Relaxed structures from a DFT study of the Al vacancy on Al-terminated CsCl-type OsAl(111)

They can include metastable forms and reference structures, such as a clean host or a free molecule. Learned potentials proposed many of the starting structures, and made any amorphous part.

A slab (Al95Os80), relaxed in r2SCAN with the first 80 atoms held:
175
Lattice="-8.4787 14.6855 0 -16.9573 0 0 0 0 24" pbc="T T F"
Al -16.957 2.448 6.5
Al -12.718 2.448 6.5
Al -8.479 2.448 6.5
Al -4.239 2.448 6.5
Al -19.077 6.119 6.5
Al -14.838 6.119 6.5
Al -10.598 6.119 6.5
Al -6.359 6.119 6.5
Al -21.197 9.79 6.5
Al -16.957 9.79 6.5
Al -12.718 9.79 6.5
Al -8.479 9.79 6.5
Al -23.316 13.462 6.5
Al -19.077 13.462 6.5
Al -14.838 13.462 6.5
Al -10.598 13.462 6.5
Os -12.718 0 7.365
Os -8.479 0 7.365
Os -4.239 0 7.365
Os 0 0 7.365
Os -14.838 3.671 7.365
Os -10.598 3.671 7.365
Os -6.359 3.671 7.365
Os -2.12 3.671 7.365
Os -16.957 7.343 7.365
Os -12.718 7.343 7.365
Os -8.479 7.343 7.365
Os -4.239 7.343 7.365
Os -19.077 11.014 7.365
Os -14.838 11.014 7.365
Os -10.598 11.014 7.365
Os -6.359 11.014 7.365
Al -14.838 1.224 8.231
Al -10.598 1.224 8.231
Al -6.359 1.224 8.231
Al -2.12 1.224 8.231
Al -16.957 4.895 8.231
Al -12.718 4.895 8.231
Al -8.479 4.895 8.231
Al -4.239 4.895 8.231
Al -19.077 8.566 8.231
Al -14.838 8.566 8.231
Al -10.598 8.566 8.231
Al -6.359 8.566 8.231
Al -21.197 12.238 8.231
Al -16.957 12.238 8.231
Al -12.718 12.238 8.231
Al -8.479 12.238 8.231
Os -16.957 2.448 9.096
Os -12.718 2.448 9.096
Os -8.479 2.448 9.096
Os -4.239 2.448 9.096
Os -19.077 6.119 9.096
Os -14.838 6.119 9.096
Os -10.598 6.119 9.096
Os -6.359 6.119 9.096
Os -21.197 9.79 9.096
Os -16.957 9.79 9.096
Os -12.718 9.79 9.096
Os -8.479 9.79 9.096
Os -23.316 13.462 9.096
Os -19.077 13.462 9.096
Os -14.838 13.462 9.096
Os -10.598 13.462 9.096
Al -12.718 0 9.961
Al -8.479 0 9.961
Al -4.239 0 9.961
Al 0 0 9.961
Al -14.838 3.671 9.961
Al -10.598 3.671 9.961
Al -6.359 3.671 9.961
Al -2.12 3.671 9.961
Al -16.957 7.343 9.961
Al -12.718 7.343 9.961
Al -8.479 7.343 9.961
Al -4.239 7.343 9.961
Al -19.077 11.014 9.961
Al -14.838 11.014 9.961
Al -10.598 11.014 9.961
Al -6.359 11.014 9.961
Os -14.839 1.206 10.822
Os -10.592 1.228 10.799
Os -6.358 1.219 10.817
Os -2.124 1.226 10.793
Os -16.958 4.898 10.81
Os -12.715 4.901 10.81
Os -8.481 4.896 10.823
Os -4.235 4.897 10.817
Os -19.076 8.584 10.85
Os -14.831 8.563 10.834
Os -10.602 8.561 10.81
Os -6.359 8.559 10.799
Os -16.972 12.228 10.85
Os -12.721 12.237 10.81
Os -8.464 12.248 10.822
Os -21.198 12.239 10.858
Al -16.952 2.445 11.642
Al -12.721 2.448 11.647
Al -8.481 9.793 11.647
Al -10.594 13.459 11.642
Al -8.48 2.444 11.671
Al -4.237 2.446 11.663
Al -19.067 6.122 11.692
Al -14.84 6.115 11.68
Al -10.602 6.121 11.688
Al -6.357 6.122 11.671
Al -21.212 9.793 11.66
Al -16.947 9.784 11.667
Al -12.716 9.795 11.68
Al -23.329 13.469 11.748
Al -19.087 13.474 11.66
Al -14.835 13.451 11.692
Os -19.073 3.686 12.521
Os -14.837 3.671 12.507
Os -10.599 3.686 12.521
Os -6.359 3.671 12.495
Os -12.726 7.348 12.514
Os -8.491 7.336 12.521
Os -21.183 7.35 12.524
Os -16.944 7.362 12.528
Os -19.077 11.014 12.539
Os -14.847 10.993 12.528
Os -10.598 11.014 12.507
Os -16.957 14.67 12.524
Os -12.729 14.675 12.521
Os -12.694 0.018 12.62
Os -0.035 0.02 12.646
Os -6.363 10.984 12.62
Al -14.832 1.216 13.404
Al -6.361 1.208 13.4
Al -10.531 1.263 13.377
Al -2.203 1.272 13.358
Al -16.964 4.917 13.396
Al -12.703 4.921 13.402
Al -8.48 4.896 13.425
Al -4.227 4.904 13.4
Al -10.613 8.54 13.402
Al -6.359 8.489 13.377
Al -12.74 12.233 13.396
Al -8.468 12.237 13.404
Al -19.067 8.487 13.474
Al -14.813 8.553 13.477
Al -21.288 12.291 13.456
Al -16.884 12.269 13.474
Os -16.958 2.462 14.212
Os -12.719 2.483 14.222
Os -4.29 2.477 14.241
Os -8.51 9.773 14.222
Os -10.611 13.455 14.212
Os -8.435 2.453 14.252
Os -19.077 6.079 14.312
Os -14.836 6.065 14.27
Os -10.586 6.112 14.29
Os -6.341 6.079 14.252
Os -21.109 9.846 14.294
Os -17.025 9.829 14.31
Os -12.67 9.816 14.27
Os -19.082 13.358 14.294
Os -14.804 13.482 14.312
Al -12.761 7.368 15.049
Os -19.056 11.002 14.978
Al -8.567 0.021 15.056
Al -4.119 0.085 15.085
Al -2.133 3.525 15.085
Al -14.843 3.583 15.067
Al -10.572 3.573 15.073
Al -6.377 3.682 15.075
Al -16.904 7.372 15.054
Al -8.38 7.369 15.073
Al -4.302 7.409 15.056
Al -14.836 10.953 15.054
Al -10.524 11.063 15.067
Al -12.208 0.31 15.181
Al -6.372 10.418 15.18
Al -0.635 0.367 15.284

A slab (Al95Os80), relaxed in r2SCAN with the first 80 atoms held:
175
Lattice="-8.4787 14.6855 0 -16.9573 0 0 0 0 24" pbc="T T F"
Al -16.957 2.448 6.5
Al -12.718 2.448 6.5
Al -8.479 2.448 6.5
Al -4.239 2.448 6.5
Al -19.077 6.119 6.5
Al -14.838 6.119 6.5
Al -10.598 6.119 6.5
Al -6.359 6.119 6.5
Al -21.197 9.79 6.5
Al -16.957 9.79 6.5
Al -12.718 9.79 6.5
Al -8.479 9.79 6.5
Al -23.316 13.462 6.5
Al -19.077 13.462 6.5
Al -14.838 13.462 6.5
Al -10.598 13.462 6.5
Os -12.718 0 7.365
Os -8.479 0 7.365
Os -4.239 0 7.365
Os 0 0 7.365
Os -14.838 3.671 7.365
Os -10.598 3.671 7.365
Os -6.359 3.671 7.365
Os -2.12 3.671 7.365
Os -16.957 7.343 7.365
Os -12.718 7.343 7.365
Os -8.479 7.343 7.365
Os -4.239 7.343 7.365
Os -19.077 11.014 7.365
Os -14.838 11.014 7.365
Os -10.598 11.014 7.365
Os -6.359 11.014 7.365
Al -14.838 1.224 8.231
Al -10.598 1.224 8.231
Al -6.359 1.224 8.231
Al -2.12 1.224 8.231
Al -16.957 4.895 8.231
Al -12.718 4.895 8.231
Al -8.479 4.895 8.231
Al -4.239 4.895 8.231
Al -19.077 8.566 8.231
Al -14.838 8.566 8.231
Al -10.598 8.566 8.231
Al -6.359 8.566 8.231
Al -21.197 12.238 8.231
Al -16.957 12.238 8.231
Al -12.718 12.238 8.231
Al -8.479 12.238 8.231
Os -16.957 2.448 9.096
Os -12.718 2.448 9.096
Os -8.479 2.448 9.096
Os -4.239 2.448 9.096
Os -19.077 6.119 9.096
Os -14.838 6.119 9.096
Os -10.598 6.119 9.096
Os -6.359 6.119 9.096
Os -21.197 9.79 9.096
Os -16.957 9.79 9.096
Os -12.718 9.79 9.096
Os -8.479 9.79 9.096
Os -23.316 13.462 9.096
Os -19.077 13.462 9.096
Os -14.838 13.462 9.096
Os -10.598 13.462 9.096
Al -12.718 0 9.961
Al -8.479 0 9.961
Al -4.239 0 9.961
Al 0 0 9.961
Al -14.838 3.671 9.961
Al -10.598 3.671 9.961
Al -6.359 3.671 9.961
Al -2.12 3.671 9.961
Al -16.957 7.343 9.961
Al -12.718 7.343 9.961
Al -8.479 7.343 9.961
Al -4.239 7.343 9.961
Al -19.077 11.014 9.961
Al -14.838 11.014 9.961
Al -10.598 11.014 9.961
Al -6.359 11.014 9.961
Os -14.835 1.223 10.829
Os -10.598 1.228 10.817
Os -6.362 1.223 10.829
Os -2.12 1.224 10.833
Os -16.956 4.898 10.829
Os -12.718 4.895 10.829
Os -8.478 4.895 10.829
Os -4.24 4.898 10.829
Os -19.077 8.561 10.824
Os -14.834 8.565 10.817
Os -10.598 8.567 10.829
Os -6.362 8.565 10.817
Os -21.201 12.241 10.824
Os -16.953 12.24 10.824
Os -12.72 12.236 10.829
Os -8.477 12.236 10.829
Al -21.175 9.803 11.641
Al -16.979 9.803 11.641
Al -19.077 13.437 11.641
Al -16.959 2.446 11.673
Al -4.237 2.446 11.673
Al -12.716 2.451 11.677
Al -8.48 2.451 11.677
Al -19.077 6.119 11.687
Al -14.834 6.119 11.677
Al -10.598 6.119 11.672
Al -6.363 6.118 11.677
Al -12.716 9.787 11.677
Al -8.481 9.787 11.677
Al -23.317 13.462 11.687
Al -14.837 13.462 11.687
Al -10.598 13.464 11.673
Os -12.702 0.006 12.504
Os -8.495 0.005 12.504
Os -4.24 0 12.523
Os 0 0 12.523
Os -14.84 3.67 12.511
Os -10.598 3.675 12.516
Os -6.357 3.67 12.511
Os -2.12 3.672 12.523
Os -12.714 7.341 12.516
Os -8.482 7.341 12.516
Os -16.945 7.354 12.504
Os -4.252 7.354 12.504
Os -14.841 10.997 12.504
Os -10.598 11.017 12.511
Os -6.355 10.997 12.504
Os -19.077 11.014 12.786
Al -14.829 1.217 13.422
Al -10.598 1.225 13.412
Al -6.368 1.217 13.422
Al -2.12 1.224 13.45
Al -16.959 4.906 13.422
Al -12.723 4.892 13.44
Al -8.473 4.892 13.44
Al -4.238 4.906 13.422
Al -19.077 8.505 13.42
Al -14.836 8.566 13.412
Al -10.598 8.573 13.44
Al -6.36 8.566 13.412
Al -12.728 12.233 13.422
Al -8.468 12.233 13.422
Al -21.25 12.269 13.42
Al -16.904 12.269 13.42
Os -21.198 9.79 14.168
Os -16.956 9.789 14.168
Os -19.077 13.464 14.168
Os -12.714 2.437 14.26
Os -8.483 2.437 14.26
Os -16.941 2.457 14.252
Os -4.256 2.457 14.252
Os -19.077 6.105 14.282
Os -14.845 6.128 14.26
Os -10.598 6.119 14.251
Os -6.352 6.128 14.26
Os -12.73 9.792 14.26
Os -8.467 9.792 14.26
Os -10.598 13.442 14.252
Os -23.329 13.469 14.282
Os -14.826 13.469 14.282
Al -21.189 7.37 15.046
Al -16.965 7.369 15.046
Al -23.29 11.007 15.046
Al -14.864 11.007 15.046
Al -21.178 14.666 15.046
Al -16.977 14.666 15.046
Al -4.2 0.022 15.068
Al -0.039 0.023 15.068
Al -2.12 3.626 15.068
Al -14.807 3.689 15.055
Al -10.598 3.676 15.064
Al -6.39 3.69 15.055
Al -12.714 7.34 15.064
Al -8.483 7.34 15.064
Al -10.598 10.978 15.055

A slab (Al95Os80), relaxed in r2SCAN with the first 80 atoms held:
175
Lattice="-8.4787 14.6855 0 -16.9573 0 0 0 0 24" pbc="T T F"
Al -16.957 2.448 6.5
Al -12.718 2.448 6.5
Al -8.479 2.448 6.5
Al -4.239 2.448 6.5
Al -19.077 6.119 6.5
Al -14.838 6.119 6.5
Al -10.598 6.119 6.5
Al -6.359 6.119 6.5
Al -21.197 9.79 6.5
Al -16.957 9.79 6.5
Al -12.718 9.79 6.5
Al -8.479 9.79 6.5
Al -23.316 13.462 6.5
Al -19.077 13.462 6.5
Al -14.838 13.462 6.5
Al -10.598 13.462 6.5
Os -12.718 0 7.365
Os -8.479 0 7.365
Os -4.239 0 7.365
Os 0 0 7.365
Os -14.838 3.671 7.365
Os -10.598 3.671 7.365
Os -6.359 3.671 7.365
Os -2.12 3.671 7.365
Os -16.957 7.343 7.365
Os -12.718 7.343 7.365
Os -8.479 7.343 7.365
Os -4.239 7.343 7.365
Os -19.077 11.014 7.365
Os -14.838 11.014 7.365
Os -10.598 11.014 7.365
Os -6.359 11.014 7.365
Al -14.838 1.224 8.231
Al -10.598 1.224 8.231
Al -6.359 1.224 8.231
Al -2.12 1.224 8.231
Al -16.957 4.895 8.231
Al -12.718 4.895 8.231
Al -8.479 4.895 8.231
Al -4.239 4.895 8.231
Al -19.077 8.566 8.231
Al -14.838 8.566 8.231
Al -10.598 8.566 8.231
Al -6.359 8.566 8.231
Al -21.197 12.238 8.231
Al -16.957 12.238 8.231
Al -12.718 12.238 8.231
Al -8.479 12.238 8.231
Os -16.957 2.448 9.096
Os -12.718 2.448 9.096
Os -8.479 2.448 9.096
Os -4.239 2.448 9.096
Os -19.077 6.119 9.096
Os -14.838 6.119 9.096
Os -10.598 6.119 9.096
Os -6.359 6.119 9.096
Os -21.197 9.79 9.096
Os -16.957 9.79 9.096
Os -12.718 9.79 9.096
Os -8.479 9.79 9.096
Os -23.316 13.462 9.096
Os -19.077 13.462 9.096
Os -14.838 13.462 9.096
Os -10.598 13.462 9.096
Al -12.718 0 9.961
Al -8.479 0 9.961
Al -4.239 0 9.961
Al 0 0 9.961
Al -14.838 3.671 9.961
Al -10.598 3.671 9.961
Al -6.359 3.671 9.961
Al -2.12 3.671 9.961
Al -16.957 7.343 9.961
Al -12.718 7.343 9.961
Al -8.479 7.343 9.961
Al -4.239 7.343 9.961
Al -19.077 11.014 9.961
Al -14.838 11.014 9.961
Al -10.598 11.014 9.961
Al -6.359 11.014 9.961
Os -19.076 8.567 10.736
Os -14.835 1.225 10.837
Os -10.597 1.229 10.826
Os -6.364 1.222 10.836
Os -2.115 1.223 10.827
Os -16.96 4.897 10.823
Os -12.712 4.894 10.826
Os -8.483 4.893 10.816
Os -4.234 4.893 10.841
Os -14.834 8.57 10.824
Os -10.602 8.563 10.836
Os -6.358 8.572 10.842
Os -21.196 12.235 10.823
Os -16.953 12.239 10.824
Os -12.722 12.236 10.833
Os -8.477 12.243 10.827
Al -14.846 6.125 11.639
Al -16.962 9.788 11.619
Al -19.076 13.451 11.64
Al -12.723 2.445 11.676
Al -4.239 2.437 11.667
Al -16.953 2.452 11.684
Al -8.474 2.453 11.685
Al -19.062 6.127 11.681
Al -10.591 6.121 11.685
Al -6.372 6.111 11.655
Al -21.182 9.8 11.681
Al -12.714 9.784 11.691
Al -8.488 9.796 11.667
Al -23.311 13.463 11.684
Al -14.842 13.469 11.691
Al -10.596 13.463 11.68
Os -16.953 0.002 12.519
Os -8.49 0.003 12.509
Os -14.835 3.682 12.508
Os -10.608 3.666 12.511
Os -6.34 3.668 12.519
Os -2.129 3.669 12.512
Os -12.722 7.333 12.509
Os -4.277 7.321 12.522
Os -8.472 7.361 12.519
Os -14.839 11.014 12.498
Os -10.604 11.021 12.514
Os -6.365 11.007 12.512
Os -21.186 14.683 12.508
Os -12.715 14.677 12.514
Os -16.917 7.361 12.69
Os -19.041 11.04 12.691
Al -19.149 8.524 13.143
Al -14.844 1.22 13.436
Al -10.593 1.22 13.435
Al -6.354 1.204 13.446
Al -2.108 1.218 13.423
Al -16.997 4.888 13.416
Al -12.719 4.903 13.435
Al -8.501 4.883 13.397
Al -14.839 8.613 13.434
Al -10.614 8.581 13.447
Al -21.223 12.208 13.416
Al -16.917 12.216 13.433
Al -12.723 12.235 13.428
Al -8.478 12.251 13.424
Al -4.19 4.933 13.482
Al -6.301 8.591 13.483
Os -4.213 2.454 14.242
Os -14.839 6.12 14.172
Os -6.396 6.097 14.222
Os -17.141 9.688 14.174
Os -8.46 9.81 14.242
Os -19.077 13.461 14.173
Os -12.726 2.443 14.254
Os -16.968 2.469 14.273
Os -8.466 2.451 14.266
Os -10.589 6.129 14.266
Os -19.053 6.258 14.302
Os -21.062 9.742 14.302
Os -12.753 9.804 14.287
Os -23.303 13.443 14.274
Os -14.844 13.426 14.287
Os -10.602 13.46 14.27
Al -4.252 0.015 15.044
Al -14.836 3.706 15.039
Al -19.097 3.796 15.047
Al -12.736 7.337 15.042
Al -23.217 10.934 15.047
Al -15.014 10.914 15.019
Al -10.593 10.995 15.044
Al -21.166 14.671 15.039
Al -16.972 14.674 15.042
Al -16.95 0.004 15.051
Al -10.607 3.667 15.051
Al -6.31 3.678 15.062
Al -4.353 7.277 15.103
Al -8.448 7.382 15.062
Al -19.047 8.581 15.627
